Relaxed crystal structures

InVO3 (P4mm), relaxed in r2SCAN+U:
{"group": "P4mm", "cell": {"a": 3.742, "c": 4.643}, "sites": [["In", "1a", 0, 0, 0], ["V", "1b", 0.5, 0.5, 0.4056], ["O", "1b", 0.5, 0.5, 0.7608], ["O", "2c", 0.5, 0, 0.2676]]}

InVO3 (Ibca), relaxed in r2SCAN+U:
{"group": "Ibca", "cell": {"a": 9.711, "b": 9.872, "c": 9.814}, "sites": [["V", "8b", 0.25, 0.25, 0.25], ["V", "8c", 0.4671, 0, 0.25], ["In", "8d", 0.25, 0.469, 0], ["In", "8e", 0, 0.25, 0.4653], ["O", "16f", 0.3941, 0.1465, 0.3762], ["O", "16f", 0.3821, 0.3888, 0.1662], ["O", "16f", 0.1599, 0.3788, 0.3792]]}

InVO3 (P-1), relaxed in r2SCAN+U:
{"group": "P-1", "cell": {"a": 5.256, "b": 5.268, "c": 5.59, "alpha": 117.11, "beta": 90.93, "gamma": 119.01}, "sites": [["In", "2i", 0.1402, 0.2786, 0.4162], ["V", "2i", 0.3402, 0.6955, 0.044], ["O", "2i", 0.062, 0.7896, 0.2392], ["O", "2i", 0.2718, 0.8084, 0.7609], ["O", "2i", 0.4552, 0.5086, 0.2348]]}

InVO3 (Pcca), relaxed in r2SCAN+U:
{"group": "Pcca", "cell": {"a": 9.893, "b": 9.736, "c": 9.76}, "sites": [["V", "8f", 0.2499, 0.239, 0.2489], ["In", "8f", 0.4677, 0.2418, 0.0004], ["V", "4d", 0.25, 0, 0.4604], ["In", "4e", 0.25, 0.5, 0.0345], ["In", "4c", 0, 0.4652, 0.25], ["V", "4c", 0, 0.9707, 0.25], ["O", "8f", 0.385, 0.3713, 0.1639], ["O", "8f", 0.3735, 0.1466, 0.3814], ["O", "8f", 0.1583, 0.3819, 0.3802], ["O", "8f", 0.8854, 0.8864, 0.6668], ["O", "8f", 0.8774, 0.6652, 0.8866], ["O", "8f", 0.6475, 0.9059, 0.8851]]}

InVO3 (P-1), relaxed in r2SCAN+U:
{"group": "P-1", "cell": {"a": 8.458, "b": 8.503, "c": 13.879, "alpha": 90.14, "beta": 89.81, "gamma": 109.7}, "sites": [["V", "1d", 0.5, 0, 0], ["V", "1c", 0, 0.5, 0], ["In", "1g", 0, 0.5, 0.5], ["In", "1f", 0.5, 0, 0.5], ["V", "2i", 0.253, 0.254, 0.2344], ["V", "2i", 0.7488, 0.7487, 0.2348], ["In", "2i", 0.4853, 0.0187, 0.222], ["In", "2i", 0.9863, 0.5173, 0.7462], ["V", "2i", 0.7696, 0.736, 0.0158], ["In", "2i", 0.2586, 0.2276, 0.5185], ["In", "2i", 0.8942, 0.1061, 0.3475], ["V", "2i", 0.3941, 0.6073, 0.8685], ["V", "2i", 0.8595, 0.1396, 0.8994], ["In", "2i", 0.3599, 0.6381, 0.3828], ["V", "2i", 0.3449, 0.5961, 0.1143], ["In", "2i", 0.8385, 0.0873, 0.636], ["V", "2i", 0.1519, 0.9117, 0.8831], ["In", "2i", 0.6521, 0.4095, 0.3675], ["O", "2i", 0.4876, 0.2685, 0.2606], ["O", "2i", 0.9896, 0.7677, 0.7875], ["O", "2i", 0.007, 0.7519, 0.9786], ["O", "2i", 0.5123, 0.2527, 0.4785], ["O", "2i", 0.5953, 0.6405, 0.1246], ["O", "2i", 0.0996, 0.1474, 0.6481], ["O", "2i", 0.3853, 0.8389, 0.104], ["O", "2i", 0.891, 0.3485, 0.6247], ["O", "2i", 0.1654, 0.1707, 0.3716], ["O", "2i", 0.6445, 0.6541, 0.8942], ["O", "2i", 0.9064, 0.387, 0.8771], ["O", "2i", 0.4161, 0.9059, 0.3586], ["O", "2i", 0.7139, 0.9783, 0.2385], ["O", "2i", 0.2214, 0.486, 0.7722], ["O", "2i", 0.7359, 0.9591, 0.9959], ["O", "2i", 0.2338, 0.4585, 0.4954], ["O", "2i", 0.282, 0.5074, 0.2483], ["O", "2i", 0.7778, 0.0025, 0.7846], ["O", "2i", 0.2476, 0.518, 0.9821], ["O", "2i", 0.7694, 0.0332, 0.4831], ["O", "2i", 0.5999, 0.6375, 0.3496], ["O", "2i", 0.092, 0.1265, 0.8675], ["O", "2i", 0.3674, 0.8344, 0.8974], ["O", "2i", 0.874, 0.3408, 0.3777]]}

InVO3 (I212121), relaxed in r2SCAN+U:
{"group": "I2_12_12_1", "cell": {"a": 9.77, "b": 9.724, "c": 9.896}, "sites": [["V", "8d", 0.2454, 0.2574, 0.2477], ["In", "4a", 0.4668, 0, 0.25], ["V", "4a", 0.96, 0, 0.25], ["V", "4b", 0.25, 0.4719, 0], ["In", "4b", 0.25, 0.9651, 0], ["In", "4c", 0, 0.25, 0.4641], ["In", "4c", 0, 0.25, 0.9719], ["O", "8d", 0.3818, 0.1638, 0.3769], ["O", "8d", 0.3749, 0.3971, 0.1438], ["O", "8d", 0.1672, 0.3834, 0.3854], ["O", "8d", 0.614, 0.8524, 0.6253], ["O", "8d", 0.6093, 0.6081, 0.8379], ["O", "8d", 0.837, 0.6264, 0.6153]]}

InVO3 (C2), relaxed in r2SCAN+U:
{"group": "I2", "cell": {"a": 9.796, "b": 9.756, "c": 9.835, "beta": 89.86}, "sites": [["V", "4c", -0.006, 0.25, 0.2523], ["In", "4c", -0.0038, 0.7448, 0.2475], ["In", "4c", 0.7543, 0.248, 0.9713], ["V", "4c", 0.7547, 0.2424, 0.4662], ["V", "4c", 0.7211, -0.0074, 0.2571], ["In", "4c", 0.2148, 0.0002, 0.2566], ["In", "2a", 0, 0.9626, 0], ["V", "2a", 0, 0.4682, 0], ["In", "2b", 0.5, 0.0184, 0], ["V", "2b", 0.5, 0.5381, 0], ["O", "4c", 0.9003, 0.365, 0.3865], ["O", "4c", 0.8941, 0.6128, 0.0988], ["O", "4c", 0.584, 0.623, 0.6188], ["O", "4c", 0.5921, 0.3852, 0.8974], ["O", "4c", 0.1283, 0.1651, 0.3885], ["O", "4c", 0.147, 0.8391, 0.1142], ["O", "4c", 0.3642, 0.8474, 0.6255], ["O", "4c", 0.3495, 0.1358, 0.872], ["O", "4c", 0.1204, 0.394, 0.1479], ["O", "4c", 0.1326, 0.607, 0.3487], ["O", "4c", 0.3686, 0.6002, 0.8497], ["O", "4c", 0.3575, 0.3849, 0.6556]]}

InVO3 (P2/c), relaxed in r2SCAN+U:
{"group": "P2/c", "cell": {"a": 9.753, "b": 9.824, "c": 9.797, "beta": 90.47}, "sites": [["In", "2a", 0, 0, 0], ["In", "2c", 0, 0.5, 0], ["V", "2d", 0.5, 0, 0], ["V", "2b", 0.5, 0.5, 0], ["V", "4g", 0.7425, 0.0047, 0.7169], ["In", "4g", 0.256, 0.4962, 0.2181], ["V", "4g", 0.7129, 0.7564, -0.0026], ["In", "4g", 0.2231, 0.2437, 0.5025], ["In", "2e", 0, 0.2749, 0.25], ["V", "2e", 0, 0.7846, 0.25], ["V", "2f", 0.5, 0.2126, 0.25], ["In", "2f", 0.5, 0.7207, 0.25], ["O", "4g", 0.8898, 0.1198, 0.1469], ["O", "4g", 0.9046, 0.3619, 0.853], ["O", "4g", 0.1426, 0.907, 0.1414], ["O", "4g", 0.1408, 0.6008, 0.8699], ["O", "4g", 0.1348, 0.1483, 0.8988], ["O", "4g", 0.1407, 0.3515, 0.0929], ["O", "4g", 0.4182, 0.6394, 0.6332], ["O", "4g", 0.404, 0.8757, 0.3665], ["O", "4g", 0.6442, 0.3959, 0.6226], ["O", "4g", 0.6444, 0.0955, 0.3671], ["O", "4g", 0.6239, 0.633, 0.4107], ["O", "4g", 0.6181, 0.865, 0.5988]]}

InVO3 (P2/c), relaxed in r2SCAN+U:
{"group": "P2/c", "cell": {"a": 7.708, "b": 5.289, "c": 5.635, "beta": 94.2}, "sites": [["V", "4g", 0.0898, 0.7532, 0.0402], ["In", "4g", 0.6168, 0.2504, 0.5378], ["O", "4g", 0.1344, 0.592, 0.3878], ["O", "4g", 0.6659, 0.1144, 0.9108], ["O", "2e", 0, 0.066, 0.25], ["O", "2f", 0.5, 0.452, 0.25]]}

InVO3 (Pbcm), relaxed in r2SCAN+U:
{"group": "Pbcm", "cell": {"a": 6.623, "b": 9.37, "c": 5.669}, "sites": [["In", "4d", 1.0878, 0.3842, 0.25], ["V", "4d", 0.5293, 0.1614, 0.25], ["O", "4d", 0.2777, 0.1718, 0.25], ["O", "4d", 0.6091, -0.0064, 0.25], ["O", "4c", 0.6313, 0.25, 0]]}

InVO3 (P21/c), no spin, relaxed in r2SCAN+U:
{"group": "P2_1/c", "cell": {"a": 6.998, "b": 9.18, "c": 5.762, "beta": 95.84}, "sites": [["In", "4e", 0.1135, 0.369, 0.3492], ["V", "4e", 0.5461, 0.1624, 0.2431], ["O", "4e", 0.3044, 0.1704, 0.2069], ["O", "4e", 0.6223, 0.9922, 0.2434], ["O", "4e", 0.6402, 0.2532, 1.0083]]}

In2O3 (R-3c), no spin, relaxed in r2SCAN+U:
{"group": "R-3c", "cell": {"a": 5.508, "c": 14.561}, "sites": [["In", "12c", 0, 0, 0.3571], ["O", "18e", 0.2966, 0, 0.25]]}

InVO3 (C2), relaxed in r2SCAN+U:
{"group": "C2", "cell": {"a": 13.785, "b": 9.825, "c": 9.769, "beta": 134.77}, "sites": [["In", "2a", 0, 0, 0], ["In", "2a", 0, 0.4953, 0], ["In", "4c", 0.0293, 0.7164, 0.2772], ["In", "4c", 0.2478, 0.4639, 0.531], ["In", "4c", 0.249, 0.7162, 0.7538], ["V", "2b", 0, 0.4245, 0.5], ["V", "2b", 0, 0.9432, 0.5], ["V", "4c", 0.0357, 0.2153, 0.777], ["V", "4c", 0.2409, 0.2145, 0.7472], ["V", "4c", 0.2498, 0.4659, 0.0285], ["O", "4c", 0.1029, 0.5773, 0.5105], ["O", "4c", 0.1041, 0.3421, 0.9911], ["O", "4c", 0.1104, 0.0859, 0.7051], ["O", "4c", 0.1083, 0.3047, 0.4722], ["O", "4c", 0.1132, 0.1262, 0.2589], ["O", "4c", 0.1202, 0.8425, 0.2061], ["O", "4c", 0.1218, 0.8292, 0.7664], ["O", "4c", 0.1296, 0.6142, 0.9834], ["O", "4c", 0.1439, 0.8615, 0.5197], ["O", "4c", 0.1556, 0.0754, 0.0126], ["O", "4c", 0.1571, 0.3573, 0.7814], ["O", "4c", 0.1618, 0.5802, 0.2849]]}
